Relaxed surfaces of RbZr5N5O (P21/m)

Miller indices refer to the conventional cell with roughly a = 5.6 Å, b = 3.2 Å, c = 17.5 Å, beta = 96.2°. A slab's termination, or an adsorbate's site, needn't be the most stable one. Unless it was free, the lattice is the bulk crystal's, which may come from another functional.

A (001) slab (10 N, 2 O, 2 Rb and 10 Zr atoms), relaxed in r2SCAN:
24
Lattice="3.2477 0 0 0 5.6253 0 0 0 33.2573" pbc="T T F"
Rb 0.812 2.325 8.057
N 0.812 0.478 10.217
O 2.436 3.261 10.158
Zr 0.812 4.28 11.214
Zr 2.436 1.367 11.257
N 2.436 5.135 12.52
N 0.812 2.364 12.554
Zr 2.436 3.273 13.948
Zr 0.812 0.469 13.961
N 0.812 2.341 15.373
N 2.436 5.157 15.369
Zr 2.436 1.403 16.641
Zr 0.812 4.222 16.617
N 0.812 0.468 17.888
N 2.436 3.285 17.885
Zr 0.812 2.352 19.31
Zr 2.436 5.156 19.296
N 0.812 0.491 20.737
N 2.436 3.261 20.703
Zr 2.436 1.345 22.044
Zr 0.812 4.259 22.001
N 2.436 5.147 23.04
O 0.812 2.364 23.099
Rb 2.436 3.3 25.2

A (111) slab (40 N, 8 O, 8 Rb and 40 Zr atoms), relaxed in r2SCAN with the first 42 atoms held:
96
Lattice="6.4955 0 0 -0.0029 17.7626 0 0 0 28.9524" pbc="T T F"
Zr 3.279 11.945 11.993
N 0 3.817 12.137
N 3.244 3.814 12.134
N 4.854 10.642 12.642
Zr 4.868 2.227 12.75
O 1.628 10.634 12.653
Zr 1.629 2.227 12.755
Rb 0.013 8.288 13.11
Rb 3.232 8.287 13.093
Zr 3.246 17.167 13.102
Zr 6.491 17.17 13.101
Zr 1.616 14.348 13.448
Zr 4.873 14.347 13.453
O 1.617 5.941 13.55
N 4.887 5.933 13.562
N 0.001 12.761 14.07
N 3.245 12.757 14.067
Zr 6.462 4.629 14.21
N 1.624 0.438 14.284
N 4.872 0.435 14.283
Zr 3.28 4.668 14.258
Zr 4.836 11.312 14.694
Zr 1.655 11.351 14.742
N -0.003 15.542 14.669
N 3.244 15.546 14.669
N 1.62 3.22 14.883
N 4.872 3.223 14.886
O 0.004 10.04 15.402
N 3.23 10.048 15.391
Zr 0.005 1.633 15.504
Zr 3.244 1.633 15.499
Rb 1.608 7.693 15.842
Rb 4.885 7.694 15.859
Zr 1.622 16.573 15.851
Zr 4.867 16.576 15.85
Zr 3.249 13.753 16.203
Zr 6.488 13.754 16.197
N 3.263 5.339 16.311
O 6.489 5.347 16.3
N 1.621 12.163 16.816
N 4.872 12.166 16.819
Zr 4.838 4.035 16.96
Zr 1.626 15.536 8.216
Zr 4.868 15.543 8.215
N 0.001 13.996 8.585
N 3.248 13.999 8.578
N -0.002 16.755 9.226
N 3.247 16.761 9.215
Zr 1.589 12.64 9.327
Zr 4.906 12.657 9.305
Rb 1.579 8.591 9.549
N 0.003 11.273 9.828
Rb 4.814 8.913 9.944
O 3.239 11.291 9.857
Zr 1.621 17.698 10.439
Zr 4.871 17.702 10.437
N 0.023 6.462 10.85
Zr -0.001 14.949 10.762
Zr 3.246 14.952 10.755
O 3.215 6.462 10.869
N 1.616 13.343 11.32
N 4.879 13.34 11.321
Zr 1.576 5.334 11.532
N 0.002 1.006 11.569
N 3.246 1 11.576
Zr 4.897 5.349 11.567
Zr 6.46 11.8 11.921
N 1.624 16.142 11.916
N 4.868 16.145 11.915
Zr 1.657 4.18 17.031
N 3.246 17.598 17.037
N 6.489 17.601 17.036
Zr 0.045 10.647 17.421
Zr 3.22 10.631 17.386
N 1.619 14.975 17.383
N 4.87 14.98 17.376
N 0.005 2.637 17.632
N 3.238 2.64 17.632
N 1.598 9.518 18.103
O 4.902 9.518 18.083
Zr 1.622 1.031 18.191
Zr 4.871 1.028 18.198
Zr -0.003 16.045 18.513
Zr 3.243 16.041 18.515
Rb 3.303 7.067 19.009
N 1.618 4.707 19.124
O 4.878 4.689 19.096
Rb 0.042 7.39 19.404
Zr 0.032 3.34 19.626
Zr 3.211 3.323 19.648
N 1.62 16.988 19.726
N 4.867 16.982 19.738
N 1.62 1.985 20.367
N 4.869 1.981 20.374
Zr 3.248 0.438 20.737
Zr 6.491 0.444 20.736

A (10-1) slab (20 N, 4 O, 4 Rb and 20 Zr atoms), relaxed in r2SCAN:
48
Lattice="3.2477 0 0 0 17.7615 0 0 0 28.9349" pbc="T T F"
Zr 0.812 14.627 8.236
N 2.436 13.093 8.575
N 2.436 15.834 9.238
Zr 0.812 11.698 9.292
Rb 0.812 7.896 9.678
N 2.436 10.34 9.84
Zr 0.812 16.77 10.462
O 2.436 5.578 10.805
Zr 2.436 14.016 10.776
N 0.812 12.408 11.317
N 2.436 0.117 11.558
Zr 0.812 4.452 11.592
Zr 2.436 10.943 11.864
N 0.812 15.228 11.948
N 2.436 2.98 12.151
O 0.812 9.688 12.608
Zr 0.812 1.346 12.679
Rb 2.436 7.449 12.963
Zr 2.436 16.293 13.143
N 0.812 5.073 13.501
Zr 0.812 13.413 13.481
N 2.436 11.825 14.037
Zr 2.436 3.766 14.215
N 0.812 17.372 14.26
Zr 0.812 10.436 14.719
N 2.436 14.591 14.675
N 0.812 2.376 14.898
N 2.436 9.128 15.434
Zr 2.436 0.788 15.454
Zr 0.812 15.67 15.792
Rb 0.812 6.753 15.972
O 2.436 4.514 16.327
Zr 2.436 12.855 16.256
N 0.812 11.221 16.784
N 2.436 16.735 16.987
Zr 0.812 3.259 17.071
Zr 2.436 9.75 17.343
N 0.812 14.084 17.377
N 2.436 1.794 17.617
O 0.812 8.623 18.13
Zr 0.812 0.185 18.159
Zr 2.436 15.193 18.473
N 0.812 3.862 19.095
Rb 2.436 6.306 19.257
Zr 2.436 2.504 19.643
N 0.812 16.129 19.697
N 0.812 1.108 20.36
Zr 2.436 17.337 20.699

A (20-1) slab (40 N, 8 O, 8 Rb and 40 Zr atoms), relaxed in r2SCAN:
96
Lattice="3.2477 0 0 0 34.7739 0 0 0 31.156" pbc="T T F"
Zr 0.812 14.663 8.208
N 2.436 13.209 8.791
N 2.436 16.016 8.997
O 2.436 23.408 9.283
Zr 0.812 11.95 9.734
Zr 0.812 17.14 10.056
Zr 0.812 22.58 10.207
N 2.436 10.705 10.497
Rb 2.436 25.803 10.454
Rb 0.812 8.263 10.697
Zr 2.436 14.479 10.812
N 2.436 18.397 10.96
N 2.436 21.258 11.126
Zr 0.812 32.028 11.097
N 0.812 12.986 11.612
N 2.436 30.593 11.706
N 0.812 15.863 11.772
Zr 0.812 19.783 11.887
N 2.436 33.386 11.875
N 0.812 23.622 11.962
O 2.436 6.224 12.187
Zr 2.436 11.637 12.394
Zr 0.812 29.302 12.612
Zr 2.436 17.109 12.781
Zr 2.436 22.492 12.929
Zr 0.812 34.498 12.936
Zr 0.812 5.249 13.157
O 0.812 10.535 13.336
N 2.436 28.091 13.397
Zr 0.812 14.333 13.582
N 0.812 18.344 13.713
Zr 2.436 31.845 13.706
N 2.436 0.995 13.838
N 0.812 21.197 13.853
N 2.436 3.899 13.953
Rb 2.436 8.405 14.034
Rb 0.812 25.784 13.984
N 2.436 12.865 14.391
N 0.812 30.348 14.514
N 2.436 15.691 14.572
Zr 0.812 2.388 14.744
Zr 2.436 19.715 14.687
N 0.812 33.231 14.661
N 0.812 6.181 14.936
O 2.436 23.544 14.914
Zr 0.812 11.616 15.298
Zr 2.436 29.003 15.306
Zr 0.812 16.941 15.495
Zr 2.436 34.464 15.661
Zr 0.812 22.402 15.85
Zr 2.436 5.015 15.858
N 2.436 10.45 16.22
O 0.812 27.861 16.242
Zr 2.436 14.243 16.412
N 2.436 18.174 16.495
Zr 0.812 31.691 16.469
N 0.812 0.941 16.584
N 2.436 21.057 16.642
N 0.812 3.766 16.765
Rb 0.812 8.226 17.122
N 0.812 12.732 17.203
Rb 2.436 25.621 17.172
N 0.812 15.636 17.318
N 2.436 30.208 17.303
N 2.436 33.061 17.443
Zr 0.812 19.56 17.45
Zr 2.436 2.298 17.574
O 2.436 6.096 17.82
N 0.812 23.314 17.759
Zr 2.436 11.383 17.999
Zr 2.436 16.907 18.22
Zr 0.812 28.913 18.227
Zr 0.812 34.296 18.375
Zr 2.436 22.103 18.544
Zr 0.812 4.994 18.762
O 0.812 10.407 18.969
N 2.436 27.783 19.194
N 0.812 18.02 19.28
Zr 2.436 31.622 19.269
N 2.436 0.768 19.384
N 2.436 3.646 19.544
N 0.812 20.812 19.45
N 0.812 30.147 20.03
Zr 2.436 19.378 20.059
N 0.812 33.008 20.196
Zr 0.812 2.152 20.344
Rb 2.436 8.369 20.459
N 0.812 5.926 20.659
Rb 0.812 25.602 20.702
Zr 2.436 28.826 20.949
Zr 2.436 34.265 21.1
Zr 2.436 4.681 21.422
O 0.812 27.997 21.873
N 0.812 0.616 22.159
N 0.812 3.423 22.365
Zr 2.436 1.969 22.948

A (112) slab (40 N, 8 O, 8 Rb and 40 Zr atoms), relaxed in r2SCAN with the first 44 atoms held:
96
Lattice="6.4955 0 0 1.6209 18.5614 0 0 0 27.8202" pbc="T T F"
O 3.252 11.17 11.875
N 6.478 11.18 11.865
N 3.248 0.846 11.978
N 6.496 0.842 11.977
Rb 1.637 8.782 11.98
Rb 4.856 8.784 11.963
N 3.245 16.721 11.965
N 6.492 16.724 11.966
O 3.241 6.396 12.068
N 6.51 6.387 12.077
Zr 1.59 5.002 12.526
Zr 4.904 5.033 12.579
N 3.244 3.508 12.982
N 6.496 3.511 12.986
Zr 3.24 14.726 13.212
Zr 6.496 14.725 13.217
Zr 1.62 17.568 13.287
Zr 4.87 17.565 13.287
Zr 1.629 1.846 13.362
Zr 4.868 1.847 13.357
N 1.624 13.064 13.591
N 4.869 13.061 13.588
Zr 6.46 11.539 13.994
Zr 3.279 11.57 14.047
O 1.628 10.176 14.506
N 4.854 10.185 14.496
Rb 3.232 7.789 14.593
Rb 6.508 7.788 14.611
N 1.621 15.726 14.596
N 4.868 15.73 14.596
N 3.245 18.412 14.609
N 6.493 18.409 14.608
O 1.617 5.402 14.698
N 4.887 5.392 14.708
Zr 3.28 4.038 15.21
Zr 6.462 4.007 15.157
N 1.62 2.513 15.613
N 4.872 2.516 15.616
Zr 1.616 13.731 15.843
Zr 4.873 13.73 15.848
Zr 3.246 16.57 15.918
Zr 6.491 16.574 15.917
Zr 3.244 0.853 15.987
Zr 6.501 0.852 15.992
Zr 3.249 16.611 8.182
Zr 6.492 16.618 8.184
N 1.625 15.057 8.337
N 4.871 15.056 8.324
Rb 3.223 9.561 8.467
Rb 6.456 9.834 8.923
Zr 3.212 13.625 8.892
Zr 6.531 13.642 8.874
N 1.627 12.199 9.191
O 4.864 12.198 9.221
N 4.871 17.675 9.347
N 1.622 17.672 9.355
N 1.652 7.321 9.478
O 4.844 7.308 9.49
Zr 3.196 6.094 9.991
Zr 6.527 6.101 10.027
N 1.638 4.506 10.373
N 4.873 4.459 10.373
Zr 1.625 -0.001 10.607
Zr 4.875 0.001 10.612
Zr 1.623 15.721 10.647
Zr 4.868 15.719 10.641
Zr 6.487 2.888 10.849
Zr 3.26 2.894 10.857
N 3.245 14.032 10.964
N 6.494 14.025 10.964
Zr 1.59 12.443 11.338
Zr 4.905 12.496 11.404
N 3.235 12.044 16.154
N 6.494 12.069 16.152
Zr 4.841 10.458 16.538
Zr 1.667 10.464 16.579
N 3.218 9.258 17.09
O 6.52 9.269 17.075
N 3.241 14.772 17.186
N 6.495 14.782 17.177
N 4.869 17.449 17.246
N 1.62 17.451 17.249
N 3.245 4.315 17.436
O 6.498 4.323 17.416
Rb 4.901 6.687 17.607
Zr 1.657 2.93 17.699
Zr 4.834 2.915 17.716
Rb 1.64 6.881 17.964
N 3.246 1.488 18.318
N 6.494 1.485 18.345
Zr 1.622 15.743 18.541
Zr 4.867 15.746 18.542
Zr 3.24 18.448 18.515
Zr 6.496 18.442 18.512
N 3.244 16.626 19.528
N 6.492 16.621 19.528

A (100) slab (20 N, 4 O, 4 Rb and 20 Zr atoms), relaxed in r2SCAN:
48
Lattice="3.2477 0 0 0 17.4632 0 0 0 27.5316" pbc="T T F"
O 2.436 5.822 7.944
Zr 0.812 14.498 8.293
Rb 2.436 8.366 8.752
N 2.436 15.96 8.846
Zr 0.812 5.147 8.985
N 2.436 13.181 9.117
Zr 0.812 17.23 9.719
N 2.436 3.991 10.104
Zr 0.812 12.069 10.24
N 2.436 1.151 10.411
N 0.812 6.455 10.552
Zr 2.436 14.737 10.9
Zr 0.812 2.666 11.099
N 2.436 10.992 11.192
N 0.812 16.253 11.621
Zr 2.436 5.49 11.687
N 0.812 13.398 11.943
Rb 0.812 8.862 12.202
Zr 2.436 0.167 12.415
N 0.812 4.369 12.811
Zr 2.436 12.204 12.944
N 0.812 1.538 13.132
O 2.436 6.842 13.485
Zr 0.812 15.025 13.657
Zr 2.436 3.043 13.874
O 0.812 11.227 14.046
N 2.436 16.53 14.4
Zr 0.812 5.864 14.588
N 2.436 13.699 14.72
Zr 0.812 0.438 15.117
Rb 2.436 9.207 15.329
N 2.436 4.671 15.588
Zr 0.812 12.578 15.844
N 2.436 1.815 15.91
N 0.812 7.076 16.339
Zr 2.436 15.403 16.432
Zr 0.812 3.331 16.632
N 2.436 11.613 16.979
N 0.812 16.917 17.121
Zr 2.436 5.999 17.291
N 0.812 14.077 17.427
Zr 2.436 0.838 17.813
N 0.812 4.887 18.414
Zr 2.436 12.921 18.547
N 0.812 2.108 18.686
Rb 0.812 9.703 18.78
Zr 2.436 3.57 19.239
O 0.812 12.246 19.587
